Relaxed surfaces of NiSi (Pnma)

Miller indices refer to the conventional cell with roughly a = 5.1 Å, b = 3.3 Å, c = 5.5 Å. A slab's termination, or an adsorbate's site, needn't be the most stable one. Unless it was free, the lattice is the bulk crystal's, which may come from another functional.

A (011) slab (16 Ni and 16 Si atoms), relaxed in PBEsol:
32
Lattice="5.0986 0 0 0 6.455 0 0 0 24.5178" pbc="T T F"
Si 3.418 0.613 7.134
Si 4.23 3.84 7.134
Ni 0.009 1.899 7.903
Ni 2.54 5.127 7.903
Ni 2.616 2.535 8.14
Ni 5.032 5.763 8.14
Si 1.617 0.61 8.874
Si 0.932 3.838 8.874
Si 4.151 2.313 9.887
Si 3.497 5.541 9.887
Ni 0.052 0.394 10.677
Ni 2.497 3.621 10.677
Ni 2.587 0.976 10.989
Ni 5.061 4.203 10.989
Si 0.923 2.28 11.782
Si 1.626 5.507 11.782
Si 4.175 0.68 12.736
Si 3.473 3.907 12.736
Ni 2.512 1.983 13.529
Ni 0.037 5.211 13.529
Ni 5.047 2.566 13.841
Ni 2.601 5.793 13.841
Si 0.948 0.646 14.631
Si 1.602 3.874 14.631
Si 3.482 2.349 15.643
Si 4.166 5.577 15.643
Ni 2.483 0.424 16.377
Ni 0.067 3.652 16.377
Ni 5.09 1.06 16.615
Ni 2.558 4.288 16.615
Si 1.681 2.346 17.384
Si 0.869 5.574 17.384

A (111) slab (20 Ni and 20 Si atoms), relaxed in PBEsol:
40
Lattice="6.1056 0 0 1.8479 6.1849 0 0 0 26.2115" pbc="T T F"
Ni 1.915 5.258 7.43
Si 5.848 5.701 7.712
Si 1.976 3.154 8
Si 5.707 2.501 8.064
Ni 4.147 4.151 8.09
Si 1.712 0.253 8.413
Ni 3.54 1.646 8.351
Ni 5.615 0.545 9.268
Ni 6.509 4.265 9.468
Si 4.287 4.557 10.256
Ni 2.545 3.053 10.388
Si 3.934 1.278 10.596
Si 6.387 2.305 10.634
Ni 1.694 0.546 10.775
Si 1.818 5.208 10.978
Ni 5.681 5.478 11.765
Ni 4.683 3.034 12.016
Si 2.426 3.309 12.675
Ni 0.694 1.809 12.93
Si 2.099 0.049 13.057
Si 4.568 1.048 13.154
Ni 1.716 5.472 13.281
Si 6.089 3.972 13.537
Ni 3.832 4.248 14.196
Ni 2.835 1.803 14.447
Si 6.697 2.073 15.234
Ni 4.973 0.55 15.436
Si 2.128 4.976 15.578
Si 4.581 6.003 15.616
Ni 5.97 4.228 15.823
Si 4.228 2.724 15.955
Ni 2.006 3.017 16.743
Ni 1.052 0.552 16.944
Si 4.956 0.844 17.799
Ni 4.975 5.636 17.861
Ni 4.369 3.131 18.121
Si 2.808 4.78 18.148
Si 6.539 4.127 18.211
Si 2.667 1.581 18.499
Ni 6.601 2.023 18.782

A (001) slab (24 Ni and 24 Si atoms), relaxed in PBEsol:
48
Lattice="5.0986 0 0 0 6.7178 0 0 0 29.5585" pbc="T T F"
Si 1.322 5.87 6.991
Si 0.682 2.511 7.392
Ni 2.395 1.025 7.607
Ni 2.396 3.998 7.608
Ni 5.024 0.558 8.133
Ni 5.024 4.464 8.137
Si 3.624 2.511 8.692
Si 3.324 5.871 8.699
Si 1.572 0.804 9.736
Si 1.576 4.219 9.735
Ni 0.075 2.514 10.271
Ni 0.001 5.87 10.296
Ni 2.604 2.511 10.924
Ni 2.583 5.872 10.963
Si 4.178 0.839 11.517
Si 4.176 4.185 11.518
Si 0.932 2.511 12.474
Si 0.897 5.871 12.473
Ni 2.499 0.829 13.03
Ni 2.498 4.194 13.029
Ni 5.048 0.84 13.713
Ni 5.047 4.183 13.718
Si 3.455 2.511 14.274
Si 3.46 5.871 14.272
Si 1.635 0.832 15.231
Si 1.63 4.191 15.233
Ni 0.043 2.503 15.793
Ni 0.043 5.879 15.787
Ni 2.592 2.514 16.475
Ni 2.593 5.867 16.477
Si 4.159 0.832 17.032
Si 4.194 4.19 17.032
Si 0.913 2.505 17.989
Si 0.915 5.876 17.988
Ni 2.508 4.19 18.542
Ni 2.487 0.832 18.581
Ni 5.016 0.829 19.235
Ni 5.089 4.192 19.209
Si 3.518 2.539 19.77
Si 3.515 5.842 19.77
Si 1.467 0.833 20.814
Si 1.766 4.191 20.807
Ni 0.067 2.786 21.372
Ni 0.066 5.598 21.368
Ni 2.695 2.319 21.898
Ni 2.694 6.064 21.898
Si 4.409 0.832 22.114
Si 3.769 4.192 22.514

A (012) slab (20 Ni and 20 Si atoms), relaxed in PBEsol:
40
Lattice="5.0986 0 0 0 8.6899 0 0 0 24.3087" pbc="T T F"
Si 4.204 6.954 7.161
Ni 0.118 4.936 7.377
Ni 2.612 5.523 7.699
Si 1.811 3.412 7.759
Si 3.383 1.618 8.043
Ni 2.543 8.148 8.152
Ni 4.991 8.629 8.544
Si 0.969 6.589 8.735
Ni 0.058 2.567 9.155
Si 4.061 4.555 9.169
Si 1.567 0.853 9.725
Ni 2.584 2.904 9.928
Si 3.497 7.699 10.141
Ni 2.479 5.613 10.338
Ni 5.051 6.045 10.794
Si 0.904 3.959 10.926
Si 4.224 2.084 11.271
Ni 0.045 8.664 11.352
Ni 2.578 0.473 11.776
Si 1.63 7.056 11.963
Si 3.469 5.131 12.346
Ni 2.52 3.024 12.533
Si 0.874 1.413 13.038
Ni 5.054 3.522 12.957
Si 4.194 8.227 13.383
Ni 0.048 6.141 13.515
Ni 2.62 6.573 13.971
Si 1.601 4.488 14.167
Ni 2.515 0.592 14.381
Si 3.532 2.644 14.583
Si 1.038 7.631 15.139
Ni 5.04 0.929 15.154
Si 4.13 5.598 15.574
Ni 0.107 3.557 15.765
Ni 2.556 4.038 16.157
Si 1.715 1.879 16.266
Si 3.288 0.085 16.55
Ni 2.486 6.664 16.61
Ni 4.98 7.251 16.932
Si 0.894 5.233 17.148
